Relaxed point defects in Sr2WO5 (Pnma)

Each is one defect in a periodic cell, named by the atoms that it adds and removes. Nearby atoms may have rearranged, and its site needn't be the most stable one. Unless it was free, the lattice is the bulk crystal's, which may come from another functional.

N in place of one O atom (NO79Sr32W16, atomic moments summing to 0.7 μB), loosely relaxed in r2SCAN:
128
Lattice="-7.2092 0 10.9453 -7.2092 0 -10.9453 -7.2092 -11.0963 0" pbc="T T T"
N -7.214 -0.011 -10.944
O -11.981 -8.319 -9.729
O -6.944 -1.264 -8.744
Sr -14.272 -9.654 -8.538
Sr -10.657 -4.175 -7.848
O -10.514 -6.909 -7.717
O -8.346 -5.562 -6.674
O -8.352 -2.753 -6.713
O -8.359 -0.002 -6.67
O -12.777 -9.718 -6.62
Sr -13.091 -6.925 -6.402
Sr -5.889 -1.379 -6.413
W -9.454 -6.936 -6.179
W -9.454 -1.384 -6.186
O -18.014 -11.091 -5.474
O -10.823 -8.309 -5.492
O -10.792 -5.538 -5.461
O -10.806 -2.775 -5.485
W -12.164 -9.707 -4.768
W -12.153 -4.162 -4.765
Sr -8.505 -4.155 -4.552
Sr -15.745 -9.705 -4.534
O -13.248 -11.092 -4.255
O -13.273 -8.337 -4.274
O -16.052 -6.93 -4.332
O -8.832 -6.946 -4.331
O -13.242 -5.546 -4.26
O -13.265 -2.788 -4.283
O -6.054 -2.785 -4.265
O -8.836 -1.4 -4.336
O -11.088 -9.677 -3.25
O -18.302 -9.713 -3.24
O -11.106 -4.129 -3.226
Sr -10.955 -6.938 -3.101
Sr -10.958 -1.387 -3.108
Sr -3.768 -1.39 -3.117
Sr -14.567 -6.929 -2.371
Sr -7.371 -6.93 -2.353
Sr -7.369 -1.389 -2.364
O -14.679 -4.161 -2.253
O -14.708 -9.707 -2.24
O -7.496 -4.185 -2.237
O -9.595 -8.278 -1.256
O -16.869 -11.083 -1.207
O -9.775 -11.036 -1.211
O -16.884 -8.339 -1.2
O -16.822 -5.544 -1.229
O -9.702 -5.499 -1.201
O -9.632 -2.751 -1.22
O -5.237 -1.395 -1.153
O -12.437 -6.982 -1.148
O -5.234 -6.902 -1.138
O -12.461 -1.322 -1.141
Sr -12.147 -9.715 -0.951
Sr -19.266 -9.702 -0.922
Sr -12.131 -4.175 -0.912
Sr -4.922 -4.175 -0.928
W -15.766 -9.707 -0.703
W -8.589 -9.738 -0.719
W -15.736 -4.153 -0.711
W -8.567 -4.153 -0.707
O -14.428 -8.331 0.004
O -7.223 -8.279 -0.018
O -14.384 -5.57 -0.018
O -7.247 -5.544 0.016
O -14.379 -2.838 0.018
O -7.188 -2.78 -0.005
O -7.208 -0.007 -0.005
W -13.056 -6.951 0.704
W -5.882 -6.95 0.706
W -13.031 -1.365 0.716
W -5.858 -1.396 0.698
Sr -16.711 -6.925 0.921
Sr -9.496 -6.926 0.906
Sr -9.49 -1.386 0.944
Sr -2.368 -1.399 0.915
O -9.163 -9.767 1.135
O -16.385 -9.713 1.148
O -16.388 -4.197 1.13
O -9.186 -4.122 1.143
O -11.979 -8.346 1.211
O -11.929 -5.596 1.196
O -4.803 -5.551 1.221
O -11.998 -2.812 1.238
O -4.734 -2.759 1.196
O -11.859 -0.054 1.211
O -4.757 -0.017 1.199
O -14.12 -6.928 2.237
O -6.913 -1.397 2.237
O -6.934 -6.949 2.251
Sr -14.253 -4.171 2.35
Sr -14.255 -9.714 2.361
Sr -7.055 -4.177 2.366
Sr -17.852 -9.709 3.113
Sr -10.663 -9.708 3.104
Sr -10.668 -4.159 3.094
O -10.517 -6.955 3.22
O -10.537 -1.41 3.249
O -3.323 -1.374 3.236
O -12.786 -9.705 4.33
O -15.573 -8.319 4.261
O -8.373 -8.321 4.273
O -8.368 -5.56 4.259
O -12.79 -4.153 4.328
O -5.569 -4.176 4.327
O -8.356 -2.766 4.266
O -8.37 -0.01 4.253
Sr -13.117 -6.946 4.55
Sr -5.873 -1.395 4.528
W -9.469 -6.935 4.76
W -9.457 -1.392 4.764
O -18.018 -11.094 5.473
O -10.832 -8.31 5.478
O -10.818 -5.549 5.458
O -10.805 -2.78 5.488
W -12.168 -9.714 6.181
W -12.165 -4.162 6.175
Sr -15.725 -9.722 6.411
Sr -8.527 -4.175 6.398
O -8.843 -1.381 6.615
O -13.286 -8.356 6.706
O -13.264 -5.542 6.673
O -6.043 -0.009 6.665
O -11.106 -4.179 7.713
Sr -10.963 -6.922 7.843
Sr -7.349 -1.453 8.533
O -14.668 -9.857 8.747
O -9.62 -2.772 9.721

N in place of one O atom (NO79Sr32W16, charge +2, atomic moments summing to 0.7 μB), loosely relaxed in r2SCAN:
128
Lattice="-7.2092 0 10.9453 -7.2092 0 -10.9453 -7.2092 -11.0963 0" pbc="T T T"
N -7.441 -0.375 -10.691
O -9.195 -4.143 -9.837
O -11.877 -8.226 -9.733
O -7.591 -0.804 -9.39
Sr -14.345 -9.54 -8.446
Sr -10.664 -4.138 -7.853
O -10.54 -6.767 -7.714
O -8.428 -2.771 -6.845
O -8.275 -5.641 -6.667
O -8.142 -0.088 -6.667
O -12.752 -9.795 -6.597
O -12.776 -4.218 -6.598
Sr -5.9 -1.407 -6.454
Sr -13.066 -6.892 -6.356
W -9.473 -6.945 -6.193
W -9.413 -1.331 -6.24
O -10.878 -2.629 -5.594
O -17.797 -10.888 -5.456
O -10.946 -8.154 -5.496
O -10.67 -5.403 -5.455
W -12.123 -9.717 -4.764
W -12.085 -4.135 -4.783
Sr -15.701 -9.688 -4.56
Sr -8.538 -4.122 -4.588
O -8.8 -6.976 -4.37
O -6.222 -2.913 -4.366
O -8.805 -1.443 -4.389
O -13.356 -8.444 -4.3
O -16.03 -7.056 -4.339
O -13.319 -2.856 -4.314
O -5.822 -0.111 -4.21
O -13.024 -5.581 -4.134
O -10.992 -3.892 -3.292
O -18.219 -9.469 -3.25
O -11.071 -9.527 -3.233
Sr -10.916 -6.978 -3.127
Sr -10.86 -1.352 -3.108
Sr -3.698 -1.333 -3.085
Sr -7.268 -1.44 -2.455
Sr -14.551 -7.029 -2.408
Sr -7.302 -6.87 -2.42
O -14.703 -9.87 -2.233
O -14.636 -4.279 -2.185
O -7.455 -4.331 -2.234
O -9.345 -8.178 -1.389
O -9.373 -2.636 -1.322
O -17.059 -10.954 -1.181
O -9.834 -10.905 -1.19
O -16.687 -8.226 -1.223
O -12.45 -6.975 -1.17
O -17.036 -5.404 -1.245
O -9.821 -5.403 -1.244
Sr -12.241 -4.387 -1.16
O -5.184 -1.442 -1.076
Sr -12.224 -9.76 -0.968
Sr -4.982 -4.158 -0.976
Sr -19.286 -9.592 -0.942
O -12.14 -1.768 -0.907
W -15.784 -9.733 -0.717
W -8.572 -9.664 -0.704
W -15.788 -4.214 -0.696
W -8.577 -4.16 -0.747
O -7.388 -0.236 -0.071
O -7.044 -8.579 0.037
O -14.265 -8.535 0.021
O -14.616 -5.773 -0.014
O -7.399 -5.762 0.008
O -7.075 -2.994 0.022
O -14.19 -3.013 0.112
W -13.088 -7.009 0.696
W -5.888 -6.934 0.718
W -13.032 -1.571 0.683
W -5.984 -1.447 0.734
Sr -2.764 -1.326 0.813
Sr -16.807 -6.923 0.915
Sr -9.627 -6.853 0.88
Sr -9.425 -1.367 0.906
O -16.378 -9.71 1.128
O -9.213 -9.624 1.088
O -12.15 -5.475 1.115
O -9.259 -4.069 1.082
O -12.216 -11.056 1.239
O -11.821 -8.235 1.162
O -4.9 -5.481 1.196
O -12.227 -0.007 1.174
O -4.774 -2.707 1.324
O -12.508 -2.555 2.129
O -7.07 -1.507 2.236
O -14.077 -7.088 2.267
O -6.912 -7.039 2.271
Sr -14.304 -9.748 2.444
Sr -14.282 -4.387 2.408
Sr -7.13 -4.217 2.418
Sr -17.898 -9.657 3.074
Sr -10.695 -9.616 3.103
Sr -10.713 -4.11 3.141
O -10.493 -6.661 3.225
O -10.367 -1.078 3.176
O -3.303 -1.107 3.226
O -15.731 -8.419 4.221
O -8.612 -8.407 4.206
O -8.577 -2.886 4.215
O -12.775 -9.779 4.382
O -8.16 -5.682 4.354
O -12.779 -4.433 4.403
O -8.116 -0.143 4.439
Sr -5.826 -1.371 4.517
Sr -13.198 -6.966 4.649
W -9.476 -6.877 4.773
W -9.438 -1.361 4.76
O -11.031 -2.575 5.344
O -11.025 -8.091 5.433
O -17.805 -10.921 5.513
O -10.554 -5.332 5.556
W -12.102 -9.69 6.206
W -12.132 -4.138 6.192
Sr -8.444 -4.165 6.401
Sr -15.68 -9.731 6.465
O -8.834 -1.534 6.631
O -13.405 -8.503 6.738
O -12.967 -5.649 6.834
O -5.75 -0.118 6.783
O -11.08 -3.858 7.706
Sr -10.92 -6.896 7.842
Sr -7.253 -1.561 8.457
O -14.567 -10.178 8.919
O -9.368 -2.652 9.716
O -12.445 -6.955 9.825

One interstitial F atom (FO80Sr32W16, charge -1), loosely relaxed in r2SCAN:
129
Lattice="-7.2092 0 10.9453 -7.2092 0 -10.9453 -7.2092 -11.0963 0" pbc="T T T"
O -12.091 -8.386 -9.831
O -6.905 -1.105 -8.702
Sr -14.311 -9.613 -8.574
Sr -10.747 -4.273 -7.913
O -10.471 -7.18 -7.753
O -15.801 -11.057 -6.746
O -8.624 -5.44 -6.714
O -12.795 -9.657 -6.599
O -8.153 -2.671 -6.629
Sr -5.92 -1.375 -6.42
Sr -13.265 -6.953 -6.258
W -9.486 -6.966 -6.193
W -9.48 -1.471 -6.198
O -10.606 -8.577 -5.467
O -11.07 -5.832 -5.534
O -10.582 -3.064 -5.465
O -3.79 -0.239 -5.515
W -12.116 -9.76 -4.768
W -12.138 -4.209 -4.778
Sr -15.739 -9.765 -4.527
Sr -8.473 -4.168 -4.507
O -8.832 -1.342 -4.361
O -13.397 -10.996 -4.31
O -16.058 -7.17 -4.288
O -8.864 -6.844 -4.336
O -13.436 -5.402 -4.25
O -5.908 -2.737 -4.269
O -12.996 -8.267 -4.161
O -12.991 -2.686 -4.218
O -11.058 -9.983 -3.256
O -11.069 -4.438 -3.265
O -18.385 -10.049 -3.233
Sr -10.95 -6.984 -3.111
Sr -10.926 -1.46 -3.127
Sr -3.717 -1.452 -3.093
Sr -14.529 -6.879 -2.408
Sr -7.371 -6.874 -2.37
Sr -7.317 -1.378 -2.432
O -14.638 -9.476 -2.242
O -7.375 -4.094 -2.215
O -14.708 -3.863 -2.244
O -9.618 -2.83 -1.494
O -9.714 -8.485 -1.348
O -17.011 -8.419 -1.269
O -16.611 -5.606 -1.314
O -2.117 -0.12 -1.344
O -9.441 -0.03 -1.296
O -5.275 -6.883 -1.183
O -2.659 -2.898 -1.17
O -5.18 -1.187 -1.16
O -12.404 -6.941 -1.131
O -9.539 -5.563 -1.114
O -12.428 -1.476 -1.128
Sr -19.281 -9.729 -0.961
Sr -12.159 -9.702 -0.973
Sr -4.978 -4.177 -0.964
Sr -12.015 -4.169 -0.931
W -8.471 -9.72 -0.758
W -15.734 -9.646 -0.749
W -15.763 -4.093 -0.722
W -8.528 -4.094 -0.71
O -7.225 -2.453 -0.164
O -14.636 -7.981 -0.05
O -21.396 -10.817 -0.01
O -14.285 -10.776 0.029
O -14.21 -5.25 -0.043
O -14.661 -2.464 0.016
O -7.414 -8.031 0.074
O -7.086 -5.259 0.12
W -13.175 -6.853 0.691
W -5.888 -6.897 0.706
W -13.096 -1.36 0.708
W -5.865 -1.346 0.681
Sr -9.889 -7.202 0.812
Sr -16.835 -6.951 0.849
Sr -2.408 -1.388 0.884
Sr -9.417 -1.239 0.903
O -9.214 -9.767 1.047
O -9.185 -3.612 0.971
O -16.405 -9.632 1.094
O -4.583 -5.624 1.071
O -16.384 -4.214 1.11
O -11.789 -0.139 1.139
O -12.236 -8.363 1.21
O -11.876 -5.64 1.192
O -4.881 -2.792 1.18
O -4.646 -0.052 1.212
O -12.264 -2.884 1.272
O -14.191 -6.703 2.24
F -9.018 -5.668 2.187
O -6.951 -1.19 2.191
Sr -14.289 -9.644 2.381
O -6.619 -6.789 2.376
Sr -14.328 -4.119 2.413
Sr -7.203 -4.243 2.455
Sr -10.677 -4.167 2.943
Sr -17.929 -9.722 3.045
Sr -10.672 -9.808 3.126
O -3.289 -1.689 3.203
O -10.543 -1.562 3.19
O -10.673 -7.252 3.393
O -15.782 -11.024 4.195
O -8.304 -8.309 4.225
O -12.789 -9.724 4.304
O -15.387 -8.186 4.346
O -12.747 -4.245 4.313
O -8.278 -2.704 4.268
O -5.589 -4.079 4.351
Sr -13.056 -6.955 4.511
O -8.367 -5.613 4.538
Sr -5.952 -1.412 4.509
W -9.505 -1.415 4.726
W -9.485 -7.023 4.808
O -10.694 -2.982 5.435
O -3.808 -0.299 5.411
O -10.663 -8.645 5.55
O -10.891 -5.782 5.542
W -12.165 -9.774 6.158
W -12.143 -4.201 6.152
Sr -15.686 -9.706 6.407
Sr -8.59 -4.135 6.45
O -13.475 -11.016 6.573
O -13.355 -5.485 6.639
O -8.851 -1.388 6.57
O -13.09 -8.286 6.687
O -11.087 -4.308 7.695
Sr -10.966 -6.967 7.858
Sr -7.269 -1.351 8.494
O -14.555 -9.477 8.729

One interstitial F atom (FO80Sr32W16, charge +1), loosely relaxed in r2SCAN:
129
Lattice="-7.2092 0 10.9453 -7.2092 0 -10.9453 -7.2092 -11.0963 0" pbc="T T T"
O -12.16 -8.362 -9.727
O -6.886 -1.181 -8.655
Sr -14.323 -9.67 -8.511
Sr -10.687 -4.213 -7.851
O -10.563 -7.154 -7.721
O -8.525 -5.492 -6.796
O -15.78 -10.989 -6.737
O -12.788 -9.611 -6.591
O -8.223 -2.646 -6.57
Sr -13.084 -6.951 -6.42
Sr -5.946 -1.35 -6.31
W -9.466 -6.976 -6.233
W -9.486 -1.379 -6.173
O -10.606 -8.5 -5.451
O -10.94 -5.71 -5.543
O -3.814 -0.177 -5.518
O -10.654 -2.923 -5.413
W -12.13 -9.73 -4.755
W -12.132 -4.189 -4.776
Sr -15.713 -9.686 -4.509
Sr -8.558 -4.203 -4.542
O -8.788 -6.879 -4.395
O -13.395 -5.44 -4.332
O -8.843 -1.26 -4.336
O -13.422 -10.926 -4.239
O -13.027 -8.213 -4.216
O -13.06 -2.721 -4.177
O -5.772 -2.661 -4.081
O -18.201 -9.932 -3.263
O -11.062 -4.416 -3.264
O -11.067 -9.89 -3.234
Sr -10.89 -7.005 -3.127
Sr -10.946 -1.411 -3.113
Sr -3.705 -1.391 -3.093
Sr -14.524 -6.817 -2.467
Sr -7.306 -6.895 -2.415
Sr -7.309 -1.397 -2.408
O -14.624 -3.979 -2.164
O -7.454 -3.993 -2.235
O -14.707 -9.347 -2.115
O -16.539 -5.659 -1.263
O -9.432 -5.641 -1.306
O -9.487 -0.147 -1.296
O -17.112 -8.512 -1.169
O -9.789 -8.436 -1.195
O -12.461 -7.112 -1.192
O -9.781 -2.883 -1.246
O -2.254 -0.099 -1.243
O -5.202 -6.852 -1.094
O -12.474 -1.419 -1.131
O -5.205 -1.289 -1.114
Sr -19.417 -9.687 -0.982
Sr -5.004 -4.148 -0.981
Sr -12.137 -4.003 -1.042
Sr -12.15 -9.715 -0.919
W -15.85 -9.77 -0.699
W -8.559 -9.695 -0.724
W -8.563 -4.154 -0.735
W -15.762 -4.1 -0.678
O -7.338 -8.125 -0.055
O -7.314 -2.555 -0.057
O -21.46 -10.885 0.023
O -14.322 -10.873 -0.002
O -7.112 -5.353 0.025
O -14.663 -7.99 0.051
O -14.08 -5.299 0.076
O -14.676 -2.543 0.073
W -12.912 -6.748 0.575
W -5.938 -6.894 0.725
W -5.901 -1.371 0.702
W -13.091 -1.316 0.727
Sr -17.054 -6.962 0.817
O -11.479 -5.668 0.757
Sr -9.386 -6.957 0.92
Sr -2.449 -1.367 0.901
Sr -9.53 -1.468 0.96
O -16.415 -9.739 1.114
O -9.191 -9.728 1.119
O -16.394 -4.312 1.118
O -9.169 -4.087 1.104
O -12.212 -2.858 1.21
O -4.869 -2.797 1.186
O -11.799 -0.11 1.174
O -12.233 -8.298 1.285
O -4.76 -5.596 1.285
O -4.739 -0.041 1.267
O -14.694 -7.464 1.429
O -7.019 -6.818 2.238
O -6.974 -1.297 2.231
Sr -14.304 -9.776 2.419
Sr -7.112 -4.115 2.425
Sr -14.37 -3.897 2.467
F -13.108 -5.933 2.579
Sr -10.855 -4.361 2.976
Sr -17.896 -9.77 3.106
Sr -10.735 -9.692 3.078
O -10.443 -7.141 3.17
O -3.295 -1.625 3.227
O -10.52 -1.716 3.258
O -15.826 -11.032 4.172
O -15.409 -8.209 4.225
O -8.572 -5.436 4.21
O -5.559 -4.081 4.336
O -12.823 -9.631 4.406
O -8.196 -8.186 4.367
O -12.759 -3.839 4.422
O -8.149 -2.65 4.391
Sr -5.899 -1.408 4.56
Sr -13.171 -6.994 4.688
W -9.475 -6.937 4.748
W -9.479 -1.468 4.773
O -11.04 -5.705 5.353
O -3.785 -0.174 5.401
O -10.659 -8.476 5.484
O -10.559 -2.93 5.631
W -12.115 -9.743 6.211
W -12.135 -4.161 6.2
Sr -15.704 -9.745 6.359
Sr -8.497 -4.176 6.434
O -8.871 -6.802 6.602
O -13.43 -5.392 6.616
O -8.82 -1.211 6.612
O -13.337 -11.006 6.711
O -13.019 -8.266 6.849
O -11.073 -4.454 7.718
Sr -10.914 -6.977 7.878
Sr -7.344 -1.332 8.55
O -14.697 -9.566 8.703
O -9.837 -2.931 9.749

One interstitial F atom (FO80Sr32W16, atomic moments summing to 0.9 μB), loosely relaxed in r2SCAN:
129
Lattice="-7.2092 0 10.9453 -7.2092 0 -10.9453 -7.2092 -11.0963 0" pbc="T T T"
O -12.103 -8.412 -9.835
O -6.859 -1.09 -8.692
Sr -14.315 -9.623 -8.575
Sr -10.748 -4.23 -7.926
O -10.534 -7.16 -7.737
O -8.607 -5.445 -6.762
O -15.773 -11.053 -6.727
O -12.79 -9.68 -6.582
O -8.136 -2.667 -6.642
Sr -5.944 -1.324 -6.385
Sr -13.096 -6.983 -6.32
W -9.479 -6.955 -6.218
W -9.46 -1.484 -6.199
O -10.635 -8.522 -5.458
O -11.012 -5.766 -5.529
O -10.559 -3.01 -5.497
W -12.119 -4.203 -4.763
W -12.109 -9.731 -4.747
Sr -15.747 -9.755 -4.572
Sr -8.459 -4.179 -4.536
O -8.841 -6.84 -4.369
O -8.827 -1.31 -4.359
O -13.341 -11.011 -4.268
O -16.091 -7.19 -4.323
O -13.023 -8.26 -4.158
O -13.32 -5.429 -4.168
O -5.981 -2.782 -4.241
O -12.991 -2.684 -4.218
O -18.272 -9.852 -3.358
O -10.979 -4.33 -3.284
O -11.035 -9.936 -3.248
Sr -10.942 -6.936 -3.104
Sr -10.922 -1.448 -3.126
Sr -3.729 -1.409 -3.092
Sr -14.546 -6.9 -2.407
Sr -7.371 -6.883 -2.389
Sr -7.349 -1.362 -2.401
O -14.694 -9.504 -2.265
O -7.413 -4.169 -2.213
O -14.678 -3.886 -2.232
O -9.619 -2.811 -1.377
O -16.753 -11.093 -1.296
O -9.756 -8.461 -1.296
O -16.62 -5.613 -1.324
O -2.159 -0.102 -1.338
O -17.017 -8.384 -1.239
O -12.426 -6.899 -1.153
O -5.289 -6.884 -1.189
O -12.441 -1.47 -1.162
O -5.203 -1.238 -1.169
O -9.569 -5.581 -1.134
Sr -19.268 -9.737 -1.005
Sr -12.19 -9.702 -0.978
Sr -12.061 -4.152 -0.962
Sr -4.974 -4.192 -0.975
W -8.504 -9.699 -0.756
W -15.77 -9.648 -0.751
W -15.761 -4.108 -0.729
W -8.536 -4.138 -0.696
O -14.586 -8.045 -0.054
O -7.228 -2.537 -0.143
O -14.346 -10.864 -0.022
O -21.405 -10.832 -0.036
O -7.418 -8.053 0.047
O -14.223 -5.267 -0.025
O -14.668 -2.473 0.025
O -7.133 -5.316 0.152
W -13.13 -6.858 0.682
W -5.881 -6.925 0.695
W -5.883 -1.385 0.675
W -13.1 -1.331 0.687
Sr -2.434 -1.402 0.838
Sr -9.778 -7.128 0.861
Sr -16.786 -6.941 0.874
Sr -9.423 -1.309 0.861
O -9.203 -9.77 1.058
O -16.397 -9.638 1.102
O -4.606 -5.646 1.087
O -16.403 -4.214 1.095
O -9.189 -3.797 1.053
O -11.773 -0.13 1.082
O -12.161 -8.35 1.173
O -11.847 -5.64 1.209
O -12.257 -2.869 1.232
O -4.847 -2.797 1.164
O -4.699 -0.048 1.178
O -14.176 -6.733 2.215
O -6.96 -1.23 2.185
Sr -14.263 -9.662 2.323
O -6.702 -6.833 2.342
Sr -14.334 -4.116 2.378
Sr -7.275 -4.356 2.549
F -9.307 -5.839 2.776
Sr -17.924 -9.75 3.023
Sr -10.79 -3.993 2.961
Sr -10.673 -9.937 3.084
O -3.266 -1.619 3.183
O -10.521 -1.442 3.167
O -10.783 -7.501 3.528
O -15.68 -11.04 4.241
O -8.288 -8.261 4.174
O -12.812 -9.762 4.297
O -15.419 -8.199 4.293
O -12.809 -4.271 4.333
O -8.37 -2.749 4.253
O -5.568 -4.049 4.364
Sr -13.086 -6.949 4.504
Sr -5.994 -1.446 4.51
O -8.015 -5.643 4.742
W -9.5 -1.367 4.729
W -9.342 -6.903 4.802
O -10.714 -8.501 5.407
O -10.715 -5.62 5.363
O -10.807 -2.868 5.408
O -3.818 -0.258 5.408
O -10.934 -0.173 5.436
W -12.214 -9.812 6.116
W -12.139 -4.16 6.139
Sr -15.701 -9.672 6.409
Sr -8.594 -4.072 6.474
O -13.159 -8.331 6.638
O -8.845 -1.424 6.571
O -13.44 -11.044 6.662
O -13.213 -5.559 6.661
O -11.029 -4.304 7.637
Sr -11.009 -6.977 7.808
Sr -7.31 -1.36 8.535
O -14.606 -9.468 8.713
O -9.85 -2.904 9.734

One O vacancy (O79Sr32W16), relaxed in HSE06:
127
Lattice="-7.2461 0 10.9161 -7.2461 0 -10.9161 7.2461 -11.1002 0" pbc="T T T"
W -5.904 -1.44 -10.214
Sr -2.264 -6.995 -10.05
O -6.929 -1.651 -8.687
Sr 0.129 -9.78 -8.495
Sr -3.519 -4.192 -7.903
O -3.274 -6.724 -7.739
O -1.385 -8.377 -6.672
O 1.708 -9.551 -6.612
O -1.019 -5.664 -6.631
O -5.563 -4.031 -6.618
O -8.177 -0.121 -6.549
Sr -5.862 -1.344 -6.434
W -2.304 -6.898 -6.178
W -9.489 -1.345 -6.14
O -3.412 -10.731 -5.49
O -3.8 -7.977 -5.454
O -3.453 -5.221 -5.512
O -3.744 -2.462 -5.394
W -4.898 -9.667 -4.76
W -4.946 -4.106 -4.788
W 2.338 -9.722 -4.679
Sr -8.434 -4.208 -4.56
Sr -1.195 -4.229 -4.572
Sr -1.321 -9.69 -4.533
O -1.652 -6.885 -4.336
O -5.939 -5.541 -4.325
O -6.14 -2.781 -4.315
O -8.872 -1.309 -4.295
O 1.097 -8.471 -4.142
O 1.941 -10.923 -3.381
O -3.894 -9.458 -3.226
O -3.966 -4.03 -3.214
Sr -3.736 -6.866 -3.052
Sr -3.627 -1.527 -2.97
Sr -10.934 -1.378 -3.02
Sr -7.38 -6.984 -2.383
Sr -0.114 -7.015 -2.386
Sr -7.279 -1.437 -2.387
O -0.44 -10.004 -2.264
O -0.317 -4.43 -2.231
O -7.494 -4.343 -2.204
O 4.567 -10.953 -1.175
O -2.228 -8.251 -1.234
O 1.952 -6.754 -1.151
O -9.819 -5.423 -1.18
O -9.44 -2.689 -1.229
O -2.157 -2.698 -1.246
O -5.297 -6.83 -1.147
O -2.635 -5.408 -1.096
O -12.53 -1.272 -1.126
O -2.685 -10.968 -1.039
Sr 2.179 -9.881 -0.994
O -5.234 -1.492 -1.026
Sr -4.992 -9.756 -0.95
Sr -4.975 -4.206 -0.891
W -1.378 -9.77 -0.7
W 5.889 -9.786 -0.73
W -8.565 -4.199 -0.696
W -1.319 -4.236 -0.686
O -7.072 -8.51 -0.101
O 0.226 -8.514 -0.134
O 0.255 -2.996 -0.053
O -7.438 -5.752 0.031
O -7.068 -3.002 0.046
O -7.401 -0.195 -0.009
O -0.245 -0.232 0.038
O -0.227 -5.745 0.071
W -5.908 -7 0.686
W 1.362 -7.014 0.67
W -5.907 -1.474 0.763
Sr -2.284 -6.985 0.926
Sr -2.308 -1.431 0.919
O 2.656 -8.21 1.05
Sr -9.504 -1.423 0.978
O 5.303 -9.603 1.096
O -4.628 -8.209 1.104
O -9.216 -4.108 1.125
O -1.944 -4.004 1.135
O -11.832 -2.608 1.146
O -1.91 -9.608 1.153
O -5.084 -11.008 1.258
O 2.213 -11.046 1.261
O -5.041 -5.5 1.255
O 2.193 -5.493 1.263
O -4.681 -2.675 1.323
O 0.333 -7.253 2.188
O -6.949 -7.205 2.201
O -7.018 -1.576 2.24
Sr 0.13 -9.807 2.396
Sr -7.119 -4.25 2.399
Sr 0.113 -4.222 2.403
Sr 3.729 -9.663 3.016
Sr -3.5 -9.631 3.083
Sr -3.479 -4.169 3.066
O -3.222 -6.676 3.186
O -3.214 -1.074 3.228
O -10.611 -1.064 3.322
O -8.652 -2.843 4.191
O 1.664 -9.643 4.327
O -1.337 -8.379 4.281
O -1 -5.656 4.295
O -5.563 -4.045 4.309
O -1.375 -2.834 4.257
O -8.272 -0.119 4.302
Sr 1.208 -6.998 4.539
Sr -5.92 -1.411 4.531
Sr -6.014 -7.066 4.569
W -2.287 -6.916 4.77
W -9.515 -1.383 4.785
O -3.78 -7.945 5.434
O -3.423 -5.187 5.442
O -3.772 -2.402 5.488
O -3.423 -10.761 5.616
W -4.93 -4.115 6.138
Sr -1.093 -9.791 6.345
O 1.072 -8.421 6.647
O -1.642 -6.839 6.602
O -5.862 -5.591 6.619
O -6.209 -2.873 6.599
O -8.837 -1.373 6.581
O -5.827 -0.037 6.657
O -3.967 -3.912 7.705
Sr -3.752 -6.848 7.811
Sr -7.32 -1.508 8.532
O -0.291 -10.025 8.692
O -2.234 -8.301 9.554
Sr -4.902 -4.193 10.022
